Relaxed surfaces of Fe5Al4 (I4/mmm)

Miller indices refer to the conventional cell with roughly a = 8.2 Å, c = 3.5 Å. A slab's termination, or an adsorbate's site, needn't be the most stable one. Unless it was free, the lattice is the bulk crystal's, which may come from another functional.

A (301) slab (20 Al and 25 Fe atoms, net moment 63.1 μB), relaxed in r2SCAN:
45
Lattice="7.7509 0 0 3.2986 7.014 0 0 0 22.9182" pbc="T T F"
Al 8.07 5.123 6.894
Al 5.905 0.621 6.964
Al 3.075 5.079 6.964
Al 0.85 0.54 7.103
Fe 3.378 0.496 7.32
Fe 1.886 2.846 7.32
Fe 4.397 2.791 7.305
Fe 7.084 2.819 7.345
Fe 5.565 5.211 7.345
Fe 4.866 1.322 9.27
Fe 2.207 1.401 9.317
Fe 7.405 1.404 9.312
Al 5.776 3.666 9.284
Fe 3.267 3.841 9.27
Fe 4.422 6.104 9.312
Al 9.674 6.141 9.322
Al 8.506 3.662 9.378
Al 6.934 6.139 9.378
Al 3.653 2.319 11.246
Fe 9.92 4.672 11.414
Fe 8.45 6.988 11.414
Fe 0 0 11.459
Fe 2.6 0.026 11.505
Al 6.366 2.182 11.459
Fe 1.13 2.342 11.505
Al 4.684 4.832 11.459
Al 7.396 4.695 11.673
Al 4.116 0.875 13.54
Al 2.543 3.352 13.54
Al 1.375 0.873 13.596
Fe 6.627 0.91 13.606
Fe 7.782 3.173 13.649
Al 5.274 3.348 13.634
Fe 3.644 5.61 13.606
Fe 8.842 5.613 13.601
Fe 6.184 5.692 13.649
Fe 5.484 1.803 15.573
Fe 3.966 4.195 15.573
Fe 6.652 4.223 15.613
Fe 9.163 4.168 15.598
Fe 7.671 6.518 15.598
Al 10.199 6.474 15.816
Al 2.979 1.891 16.024
Al 7.974 1.935 15.954
Al 5.144 6.393 15.954
